Relaxed point defects in Cu2ZnSiS4 (Pmn21)

Each is one defect in a periodic cell, named by the atoms that it adds and removes. Nearby atoms may have rearranged, and its site needn't be the most stable one. Unless it was free, the lattice is the bulk crystal's, which may come from another functional.

Cl in place of one S atom (ClCu16S31Si8Zn8, charge -1), relaxed in r2SCAN:
64
Lattice="7.3108 6.41 -6.1162 7.3108 -6.41 -6.1162 -7.3108 6.41 -6.1162" pbc="T T T"
S 7.3 4.39 -16.267
S 5.344 7.465 -16.086
Cu 5.396 5.28 -15.363
S 3.689 1.981 -13.204
S 11.122 2.27 -13.206
S 3.605 8.481 -13.212
S 5.541 5.248 -13.073
S 7.325 2.267 -12.998
S 1.748 5.339 -12.995
Zn 3.648 4.097 -12.3
Si 7.297 4.281 -12.296
Cu 1.774 7.526 -12.277
Cu 5.542 1.015 -12.21
Cu 1.834 1.088 -12.207
Cu 12.835 1.06 -12.24
Cu 9.26 1.446 -12.185
Cu 5.295 7.343 -12.191
S 7.323 4.364 -10.158
S 0.014 4.347 -10.092
S 10.878 -2.315 -10
S 3.635 -2.233 -9.959
S 7.164 -2.121 -9.965
S 9.202 1.067 -9.974
S 3.717 4.099 -9.981
S 1.91 7.596 -10.013
S 1.89 1.088 -9.938
S 5.355 1.06 -9.926
S 5.333 7.449 -9.931
S -1.941 7.483 -9.926
Cu 1.907 5.381 -9.495
Cu 1.815 -1.082 -9.169
Cu 9.069 -1.133 -9.17
Si 3.623 2.118 -9.206
Si 10.942 2.105 -9.232
Zn -0.06 2.2 -9.152
Zn 7.272 2.246 -9.213
Si 3.657 8.593 -9.226
Zn -0.021 8.685 -9.232
Cu 5.381 -1.067 -9.065
Cu -1.804 5.321 -9.082
Cu 5.513 5.291 -9.119
Cl 2.53 5.889 -7.294
S 3.611 2.115 -7.068
S 1.706 -1.068 -6.905
S 7.299 2.326 -6.888
S -5.477 5.338 -6.88
S 5.648 5.339 -6.881
S 7.334 -4.111 -6.809
S 5.606 -0.972 -6.817
S -0.2 2.033 -6.837
S -1.516 5.264 -6.83
Zn -3.517 4.212 -6.186
Si 7.343 4.362 -6.197
Zn 3.664 -2.086 -6.108
Si 7.318 -2.09 -6.132
Cu 1.767 1.1 -6.123
Cu 5.475 1.21 -6.07
Zn 2.526 3.96 -6.055
Si 0.14 4.011 -5.999
S 3.688 -2.27 -3.778
S 1.888 1.047 -3.834
Si 3.615 2.108 -3.114
Cu 1.851 -1.111 -3.039
Zn -0.046 2.169 -3.018

Cl in place of one S atom (ClCu16S31Si8Zn8, atomic moments summing to 0.7 μB), relaxed in r2SCAN:
64
Lattice="7.3108 6.41 -6.1162 7.3108 -6.41 -6.1162 -7.3108 6.41 -6.1162" pbc="T T T"
S 7.31 4.392 -16.27
S 5.368 7.464 -16.081
Cu 5.458 5.302 -15.291
S 3.686 2.028 -13.18
S 10.933 2.027 -13.179
S 3.672 8.471 -13.184
S 7.31 2.324 -13.034
S 1.737 5.35 -12.957
S 5.566 5.315 -13.025
Zn 3.647 4.155 -12.27
Si 7.309 4.315 -12.288
Cu 5.589 0.987 -12.221
Cu 9.03 0.986 -12.221
Cu 1.816 1.103 -12.24
Cu 12.803 1.102 -12.239
Cu 5.391 7.405 -12.191
Cu 1.818 7.535 -12.23
S 7.311 -1.982 -10.056
S -0.001 4.312 -10.124
S 7.31 4.378 -10.146
S 1.941 1.054 -9.966
S -1.92 7.503 -9.961
S 1.919 7.503 -9.962
S 3.679 -2.279 -9.899
S 10.942 -2.279 -9.899
S 5.373 1.089 -9.93
S 9.244 1.089 -9.929
S 3.655 4.133 -9.931
S 5.385 7.483 -9.948
Zn -0.001 2.151 -9.258
Zn 0 8.681 -9.251
Cu 1.851 -1.107 -9.175
Si 3.64 2.127 -9.209
Si 10.979 2.126 -9.21
Zn 7.308 2.253 -9.223
Cu -1.835 5.328 -9.231
Cu 1.832 5.33 -9.23
Cu 5.468 5.315 -9.162
Si 3.652 8.525 -9.207
Cu 5.478 -1.06 -9.1
Cu 9.143 -1.059 -9.099
S 3.638 2.061 -7.068
Cl -0.001 2.165 -6.957
S -1.784 5.26 -6.978
S 1.782 5.258 -6.976
S 7.309 -4.122 -6.895
S 1.741 -1.094 -6.909
S 7.309 2.295 -6.882
S -5.57 5.338 -6.891
S 5.569 5.338 -6.892
S 5.57 -1.061 -6.842
Zn 3.659 -2.255 -6.154
Si 7.309 -2.119 -6.151
Si 7.31 4.311 -6.178
Cu 1.917 0.995 -6.076
Cu 5.49 1.123 -6.113
Zn -3.659 4.171 -6.11
Zn 3.658 4.171 -6.11
Si -0.001 5.516 -5.782
S 3.652 -2.277 -3.815
S 1.923 1.073 -3.832
Si 3.658 2.115 -3.091
Zn -0.001 2.24 -3.141
Cu 1.841 -1.093 -3.045

Cl in place of one S atom (ClCu16S31Si8Zn8, charge -3), relaxed in r2SCAN:
64
Lattice="7.3108 6.41 -6.1162 7.3108 -6.41 -6.1162 -7.3108 6.41 -6.1162" pbc="T T T"
S 7.312 4.34 -16.243
S 5.393 7.493 -16.095
Cu 5.493 5.343 -15.283
S 10.979 2.05 -13.207
S 3.647 2.05 -13.206
S 3.642 8.411 -13.193
S 7.312 2.296 -12.972
S 1.704 5.237 -12.97
S 5.58 5.351 -13.01
Cu 1.796 1.063 -12.272
Cu 12.829 1.06 -12.272
Zn 3.627 4.201 -12.32
Si 7.312 4.328 -12.273
Cu 5.587 7.577 -12.31
Cu 5.491 1.157 -12.187
Cu 9.134 1.159 -12.189
Cu 1.808 7.403 -12.232
Si 0 3.937 -12.116
S 7.312 -2.044 -10.15
S 7.312 4.421 -10.111
S 1.919 1.084 -9.978
Zn 0.001 2.685 -9.963
S 3.653 4.059 -9.952
S 5.366 7.465 -10.039
S 3.662 -2.232 -9.891
S 10.96 -2.231 -9.889
S 5.444 1.084 -9.918
S 9.179 1.084 -9.92
S -1.968 7.537 -9.948
S 1.968 7.537 -9.949
Cl -0.001 5.116 -9.388
Cu 1.82 -1.066 -9.166
Si 3.657 2.029 -9.227
Si 10.966 2.029 -9.229
Zn 7.312 2.286 -9.2
Cu 5.404 5.319 -9.178
Zn 0 8.615 -9.197
Si 3.689 8.567 -9.238
Cu 5.494 -1.09 -9.11
Cu 9.127 -1.089 -9.108
Cu -2.277 5.484 -8.942
Cu 2.271 5.483 -8.946
S 7.312 -4.34 -7.151
S 3.671 2.002 -7.075
S 0 2.386 -7.052
S 5.607 -1.172 -6.856
S 1.733 -1.059 -6.893
S 7.311 2.232 -6.852
S -5.557 5.277 -6.897
S 5.559 5.276 -6.899
S -1.834 5.374 -6.721
S 1.836 5.375 -6.721
Zn 3.686 -2.209 -6.206
Cu 1.726 1.167 -6.193
Si 0.002 4.309 -6.195
Si 7.312 4.256 -6.17
Cu 5.504 0.993 -6.115
Zn -3.676 4.106 -6.11
Zn 3.678 4.108 -6.108
S 1.946 1.056 -3.921
S 3.658 -2.352 -3.838
Zn 0 2.199 -3.289
Cu 1.909 -1.091 -3.06
Si 3.623 2.157 -3.12

Cl in place of one S atom (ClCu16S31Si8Zn8, charge -2, atomic moments summing to 0.5 μB), relaxed in r2SCAN:
64
Lattice="7.3108 6.41 -6.1162 7.3108 -6.41 -6.1162 -7.3108 6.41 -6.1162" pbc="T T T"
S 7.314 4.354 -16.246
S 5.418 7.534 -16.099
Cu 5.501 5.379 -15.293
S 3.653 2.054 -13.2
S 10.975 2.055 -13.2
S 3.639 8.42 -13.194
S 7.312 2.307 -12.973
S 1.683 5.224 -12.955
S 5.582 5.359 -13.015
Cu 1.796 1.068 -12.275
Cu 12.832 1.066 -12.274
Zn 3.632 4.201 -12.307
Si 7.312 4.333 -12.277
Cu 5.582 7.579 -12.311
Cu 5.5 1.161 -12.174
Cu 9.126 1.164 -12.176
Si 0.001 3.908 -12.181
Cu 1.805 7.401 -12.229
S 7.313 -2.036 -10.144
S 7.312 4.412 -10.124
S 1.896 1.124 -9.984
Zn 0.001 2.697 -10.04
S 5.345 7.471 -10.04
S 3.659 -2.23 -9.884
S 10.967 -2.23 -9.883
S 5.433 1.085 -9.908
S 9.192 1.084 -9.91
S 3.658 4.081 -9.944
S -1.958 7.531 -9.946
S 1.964 7.53 -9.947
Cl 0.004 5.054 -9.407
Cu 1.817 -1.029 -9.175
Si 3.653 2.056 -9.225
Si 10.972 2.057 -9.225
Zn 7.313 2.279 -9.195
Cu 5.423 5.328 -9.17
Zn 0.003 8.626 -9.2
Si 3.678 8.568 -9.227
Cu 5.497 -1.088 -9.099
Cu 9.128 -1.088 -9.097
Cu -2.255 5.486 -8.932
Cu 2.266 5.488 -8.928
S 7.313 -4.35 -7.197
S 3.676 2.012 -7.077
S 0.002 2.386 -7.041
S 1.731 -1.05 -6.897
S -5.569 5.283 -6.894
S 5.573 5.282 -6.894
S 5.631 -1.186 -6.841
S 7.311 2.243 -6.848
S -1.811 5.381 -6.717
S 1.814 5.382 -6.716
Zn 3.681 -2.209 -6.191
Cu 1.733 1.17 -6.195
Si 0.002 4.299 -6.179
Si 7.313 4.258 -6.16
Cu 5.508 0.99 -6.112
Zn -3.671 4.112 -6.105
Zn 3.674 4.114 -6.104
S 1.971 1.06 -3.923
S 3.656 -2.328 -3.827
Zn 0.003 2.193 -3.337
Cu 1.889 -1.082 -3.054
Si 3.638 2.158 -3.111

Cl in place of one S atom (ClCu40S79Si20Zn20, charge +1), relaxed in r2SCAN:
160
Lattice="-14.6215 0 0 -7.3108 -6.41 12.2325 -7.3108 12.8201 6.1162" pbc="T T T"
S -14.642 4.348 2.088
S -7.288 4.355 2.093
S -12.696 1.062 2.281
S -9.225 1.06 2.284
S -5.383 1.058 2.282
S -1.922 1.056 2.282
S -10.907 4.125 2.301
S -3.652 4.122 2.292
Cu -12.72 5.344 2.683
Si -10.958 2.1 2.987
Si -3.654 2.108 3.006
Zn -14.626 2.218 2.995
Zn -7.299 2.23 3.007
Cu -16.453 -1.104 3.074
Cu -12.777 -1.105 3.071
Cu -9.151 -1.099 3.082
Cu -5.465 -1.101 3.075
Cu -16.474 5.311 3.059
Cu -9.111 5.325 3.064
Cu -5.451 5.312 3.065
S -11.02 2.005 5.142
S -18.28 2.037 5.153
S -10.911 8.449 5.151
S -18.275 8.472 5.154
S -16.357 -1.074 5.341
S -12.894 -1.075 5.34
S -5.578 -1.067 5.343
S -9.043 -1.049 5.35
S -16.38 5.347 5.333
S -8.971 5.363 5.329
S -5.534 5.354 5.336
S -14.633 2.257 5.353
S -7.305 2.281 5.358
Cl -13.008 5.255 5.36
S -14.667 8.708 5.351
S -7.292 8.69 5.355
Zn -18.282 -2.235 6.076
Zn -10.962 -2.234 6.071
Si -14.626 -2.122 6.072
Si -7.311 -2.107 6.071
Cu -16.446 1.08 6.135
Cu -9.141 1.131 6.14
Cu -5.5 1.092 6.134
Zn -18.286 4.147 6.091
Si -14.746 4.229 6.099
Si -7.24 4.297 6.066
Cu -20.106 7.516 6.136
Cu -16.457 7.506 6.14
Cu -9.081 7.51 6.15
Zn -18.271 10.601 6.078
Zn -10.952 10.591 6.087
Si -14.63 10.731 6.073
Si -7.303 10.708 6.068
Cu -12.845 1.065 6.16
Zn -10.514 3.93 6.201
Cu -12.775 7.945 6.238
S -14.622 -2.051 8.214
S -7.309 -2.046 8.214
S -14.628 4.352 8.212
S -7.298 4.362 8.208
S -21.927 10.767 8.211
S -14.623 10.782 8.215
S -18.278 -2.277 8.418
S -10.966 -2.281 8.414
S -20.008 1.063 8.403
S -16.544 1.062 8.402
S -12.701 1.06 8.416
S -9.232 1.071 8.408
S -18.276 4.128 8.424
S -10.966 4.127 8.427
S -20.003 7.472 8.401
S -16.542 7.474 8.405
S -12.701 7.493 8.407
S -9.223 7.474 8.408
S -18.27 10.543 8.42
S -10.959 10.543 8.428
Si -18.279 -4.295 9.121
Si -10.965 -4.299 9.123
Zn -14.623 -4.18 9.131
Zn -7.315 -4.18 9.125
Si -18.276 2.108 9.132
Si -10.967 2.097 9.149
Zn -7.297 2.235 9.139
Si -18.277 8.526 9.128
Si -10.949 8.528 9.136
Zn -21.916 8.644 9.139
Zn -14.642 8.66 9.146
Cu -20.089 -1.1 9.191
Cu -16.464 -1.103 9.187
Cu -12.777 -1.111 9.19
Cu -9.155 -1.101 9.181
Zn -14.63 2.214 9.153
Cu -20.084 5.314 9.195
Cu -16.469 5.309 9.193
Cu -12.782 5.326 9.167
Cu -9.143 5.309 9.193
S -18.279 -4.362 11.268
S -10.964 -4.368 11.268
S -18.277 2.045 11.276
S -10.968 2.048 11.285
S -18.277 8.46 11.271
S -10.966 8.455 11.274
S -12.884 5.346 11.439
S -14.618 -4.133 11.477
S -7.314 -4.136 11.472
S -20.2 -1.068 11.462
S -16.347 -1.062 11.456
S -12.885 -1.066 11.456
S -9.047 -1.065 11.451
S -21.936 2.281 11.477
S -14.621 2.28 11.484
S -23.662 5.346 11.458
S -20.195 5.345 11.461
S -16.35 5.347 11.457
S -21.933 8.684 11.48
S -14.626 8.695 11.482
Cu -20.12 -5.31 12.242
Cu -16.435 -5.302 12.246
Cu -12.805 -5.315 12.245
Cu -9.125 -5.319 12.243
Zn -18.262 -2.235 12.165
Zn -10.967 -2.243 12.177
Si -21.94 -2.12 12.164
Si -14.614 -2.116 12.179
Cu -20.124 1.099 12.246
Cu -16.432 1.096 12.247
Cu -12.812 1.094 12.25
Cu -9.12 1.094 12.248
Zn -18.271 4.178 12.185
Zn -10.96 4.186 12.194
Si -21.928 4.3 12.183
Si -14.617 4.301 12.18
Cu -23.747 7.506 12.248
Cu -20.116 7.509 12.249
Cu -16.438 7.508 12.246
Cu -12.811 7.507 12.244
S -21.931 4.381 14.327
S -14.613 4.366 14.323
S -23.856 1.064 14.518
S -20.021 1.115 14.526
S -16.536 1.072 14.516
S -12.693 1.064 14.517
S -25.587 4.134 14.533
S -18.27 4.142 14.532
S -23.858 7.478 14.515
S -20.009 7.475 14.517
S -16.544 7.474 14.514
S -12.7 7.476 14.512
Si -25.588 2.119 15.241
Si -18.259 2.131 15.235
Zn -14.604 2.242 15.246
Zn -21.964 2.264 15.24
Cu -23.779 5.318 15.302
Cu -20.086 5.314 15.306
Cu -16.454 5.312 15.301
Cu -12.776 5.317 15.304
S -27.506 5.348 17.573
S -20.194 5.34 17.576
S -16.349 5.34 17.572
S -23.666 5.361 17.571

Cl in place of one S atom (ClCu16S31Si8Zn8, charge +1), relaxed in HSE06:
64
Lattice="7.3108 6.41 -6.1162 7.3108 -6.41 -6.1162 -7.3108 6.41 -6.1162" pbc="T T T"
S 7.314 4.38 -16.273
S 5.367 7.478 -16.042
Cu 5.462 5.304 -15.269
S 11.017 2.035 -13.215
S 3.649 2.053 -13.197
S 3.64 8.455 -13.203
S 7.255 2.316 -13.004
S 1.718 5.329 -13.009
S 5.574 5.351 -12.993
Zn 3.658 4.178 -12.282
Si 7.289 4.312 -12.279
Cu 1.808 1.11 -12.214
Cu 5.477 1.096 -12.201
Cu 12.844 1.098 -12.191
Cu 1.796 7.507 -12.219
Cu 5.486 7.521 -12.217
Cu 9.15 1.535 -12.115
S 7.301 -2.056 -10.153
S -0.017 4.35 -10.157
S 7.322 4.363 -10.153
S 3.658 -2.296 -9.929
S 10.958 -2.313 -9.924
S 1.926 1.074 -9.937
S 5.384 1.071 -9.927
S 9.232 1.085 -9.935
S 3.708 4.092 -9.926
S -1.942 7.492 -9.937
S 1.912 7.534 -9.927
S 5.374 7.487 -9.941
Cu 1.905 5.342 -9.533
Cu 1.847 -1.104 -9.155
Cu 5.463 -1.103 -9.151
Cu 9.148 -1.088 -9.184
Si 3.653 2.093 -9.234
Si 10.963 2.112 -9.211
Zn -0.012 2.227 -9.243
Zn 7.297 2.254 -9.208
Cu -1.848 5.311 -9.174
Cu 5.496 5.322 -9.166
Si 3.663 8.532 -9.225
Zn -0.029 8.679 -9.226
S 3.587 2.004 -7.101
S 7.312 -4.102 -6.879
S 1.716 -1.095 -6.878
S 5.582 -1.064 -6.877
S -0.012 2.293 -6.888
S 7.301 2.315 -6.866
S -5.55 5.347 -6.887
S -1.752 5.337 -6.888
Cl 1.607 5.255 -6.858
S 5.648 5.353 -6.893
Zn 3.66 -2.244 -6.159
Si 7.299 -2.109 -6.176
Zn -3.671 4.155 -6.15
Si 7.371 4.312 -6.165
Cu 1.761 1.064 -6.074
Cu 5.471 1.13 -6.102
Si -0.116 4.244 -6.137
Zn 4.102 3.918 -6.035
S 3.662 -2.309 -3.818
S 1.921 1.072 -3.806
Cu 1.858 -1.11 -3.052
Si 3.643 2.095 -3.086
Zn -0.01 2.227 -3.095

Cl in place of one S atom (ClCu16S31Si8Zn8, atomic moments summing to 0.6 μB), relaxed in HSE06:
64
Lattice="7.3108 6.41 -6.1162 7.3108 -6.41 -6.1162 -7.3108 6.41 -6.1162" pbc="T T T"
S 7.292 4.365 -16.273
S 5.359 7.482 -16.065
Cu 5.455 5.318 -15.251
S 3.68 2.067 -13.215
S 11.011 2.078 -13.24
S 3.642 8.458 -13.242
S 7.281 2.311 -13.001
S 1.726 5.334 -13.018
S 5.596 5.404 -12.97
Zn 3.679 4.195 -12.303
Si 7.299 4.313 -12.293
Cu 1.851 1.117 -12.217
Cu 5.495 1.076 -12.196
Cu 12.814 1.099 -12.224
Cu 9.153 1.281 -12.219
Cu 1.81 7.507 -12.234
Cu 5.607 7.734 -12.208
S 7.331 -2.087 -10.154
S 7.314 4.351 -10.166
S 0.033 4.389 -10.145
S 3.641 -2.284 -9.955
S 10.982 -2.314 -9.956
S 9.219 1.079 -9.972
S 3.691 4.077 -9.961
S 1.933 7.513 -9.951
S 5.381 1.044 -9.92
S 1.937 1.062 -9.942
S -1.926 7.474 -9.931
S 5.391 7.482 -9.925
Zn -0.02 2.246 -9.283
Cu 1.933 5.344 -9.272
Cu 5.497 -1.159 -9.151
Cu 1.827 -1.109 -9.162
Cu 9.205 -1.085 -9.197
Si 3.659 2.092 -9.226
Si 10.944 2.106 -9.248
Zn 7.291 2.237 -9.224
Cu -1.847 5.283 -9.174
Cu 5.472 5.298 -9.177
Si 3.664 8.544 -9.248
Zn -0.007 8.659 -9.227
S 3.673 2.047 -7.096
S 0.203 2.328 -6.981
S 1.727 -1.091 -6.885
S 5.594 -1.064 -6.87
S 7.318 2.318 -6.88
S -1.794 5.324 -6.899
S 5.601 5.349 -6.899
S -5.631 5.367 -6.904
Cl 1.9 5.382 -6.897
S 7.326 -4.104 -6.821
Zn 3.664 -2.232 -6.174
Si 7.315 -2.094 -6.156
Zn -3.753 4.204 -6.204
Zn 3.728 4.162 -6.177
Si 7.302 4.311 -6.168
Cu 1.874 1.056 -6.058
Cu 5.516 1.11 -6.096
Si -0.949 3.684 -5.822
S 3.65 -2.312 -3.839
S 1.927 1.078 -3.79
Cu 1.847 -1.113 -3.065
Si 3.663 2.105 -3.11
Zn 0.001 2.259 -3.026

Cl in place of one S atom (ClCu16S31Si8Zn8, charge -1), loosely relaxed in HSE06:
64
Lattice="7.3108 6.41 -6.1162 7.3108 -6.41 -6.1162 -7.3108 6.41 -6.1162" pbc="T T T"
S 7.298 4.39 -16.29
S 5.341 7.479 -16.069
Cu 5.393 5.277 -15.369
S 3.69 1.977 -13.219
S 11.125 2.262 -13.227
S 3.606 8.487 -13.233
S 5.545 5.236 -13.063
S 7.321 2.284 -12.999
S 1.731 5.33 -12.98
Zn 3.639 4.089 -12.307
Si 7.297 4.282 -12.302
Cu 1.775 7.532 -12.273
Cu 5.544 1.011 -12.202
Cu 1.831 1.088 -12.206
Cu 12.834 1.052 -12.235
Cu 9.26 1.444 -12.181
Cu 5.289 7.343 -12.187
S 7.316 4.363 -10.177
S 0.015 4.342 -10.108
S 3.64 -2.258 -9.969
S 7.154 -2.128 -9.997
S 9.212 1.068 -9.955
S 3.719 4.083 -9.986
S 1.907 7.613 -9.994
S 1.891 1.09 -9.926
S 5.342 1.072 -9.905
S -1.957 7.485 -9.912
S 5.327 7.462 -9.916
Cu 1.908 5.381 -9.49
Cu 1.818 -1.096 -9.172
Cu 9.063 -1.15 -9.169
Si 3.61 2.12 -9.211
Si 10.941 2.103 -9.236
Zn 7.276 2.252 -9.217
Si 3.652 8.586 -9.228
Zn -0.035 8.696 -9.236
Cu 5.379 -1.073 -9.059
Zn -0.056 2.21 -9.146
Cu -1.805 5.311 -9.078
Cu 5.507 5.288 -9.109
Cl 2.551 5.896 -7.292
S 3.615 2.128 -7.088
S 1.703 -1.081 -6.895
S 7.306 2.349 -6.891
S -5.478 5.326 -6.871
S 5.642 5.319 -6.861
S 7.329 -4.097 -6.808
S 5.621 -0.97 -6.797
S -0.208 2.062 -6.826
S -1.501 5.245 -6.816
Zn -3.512 4.208 -6.194
Si 7.347 4.369 -6.203
Zn 3.674 -2.098 -6.115
Si 7.314 -2.094 -6.13
Cu 1.767 1.103 -6.133
Cu 5.479 1.232 -6.066
Zn 2.543 3.973 -6.066
Si 0.157 4.03 -6.013
S 3.569 4.075 -3.891
S 3.683 -2.29 -3.784
S 1.9 1.062 -3.83
Si 3.615 2.11 -3.112
Cu 1.849 -1.111 -3.041
Zn -0.043 2.175 -3.02

One Cu vacancy (Cu15S32Si8Zn8), relaxed in r2SCAN:
63
Lattice="7.3108 6.41 -6.1162 14.6215 0 -12.2325 0 0 -12.2325" pbc="T T T"
Cu 20.103 5.301 -27.513
S 20.184 5.339 -25.229
S 16.344 5.353 -25.231
Zn 18.251 4.12 -24.518
S 14.606 4.365 -22.37
S 12.711 1.07 -22.181
S 18.277 4.125 -22.16
Zn 14.685 2.213 -21.48
Cu 12.775 5.298 -21.389
Cu 16.458 5.284 -21.405
Cu 20.085 5.293 -21.394
S 10.973 2.053 -19.303
S 14.623 2.279 -19.114
S 16.35 5.347 -19.121
S 9.03 5.377 -19.1
S 12.878 5.351 -19.109
S 20.209 5.352 -19.114
Zn 10.913 4.208 -18.4
Zn 18.289 4.192 -18.379
Si 14.612 4.298 -18.394
Cu 9.125 1.115 -18.342
Cu 12.816 1.111 -18.337
S 7.319 4.354 -16.251
S 14.619 4.355 -16.244
S 5.39 1.064 -16.056
S 9.239 1.06 -16.06
S 12.714 1.069 -16.055
S 10.96 4.131 -16.042
S 18.282 4.139 -16.038
Si 3.665 2.117 -15.292
Si 10.975 2.109 -15.335
Zn 7.309 2.227 -15.326
Zn 14.644 2.23 -15.262
Cu 9.151 5.337 -15.295
Cu 12.775 5.3 -15.283
Cu 16.461 5.294 -15.274
S 3.583 2.01 -13.189
S 10.977 2.045 -13.186
S 7.301 2.275 -12.978
S 14.692 2.277 -12.951
S 9.035 5.353 -13.006
S 12.876 5.359 -13.003
Zn 10.962 4.186 -12.275
Si 7.304 4.301 -12.277
Si 14.607 4.275 -12.297
Cu 5.45 1.137 -12.231
Cu 9.126 1.115 -12.225
Cu 12.856 1.137 -12.233
S 7.315 4.363 -10.127
S 1.947 1.07 -9.996
S 5.383 1.068 -9.945
S 9.237 1.065 -9.945
S 10.956 4.137 -9.925
Si 3.62 2.09 -9.216
Si 10.977 2.109 -9.219
Zn 7.302 2.224 -9.207
Cu 9.145 5.308 -9.131
S 3.654 2.062 -7.059
S 7.3 2.264 -6.864
Si 7.346 4.305 -6.181
Cu 1.814 1.123 -6.098
Cu 5.487 1.115 -6.097
S 1.933 1.073 -3.831
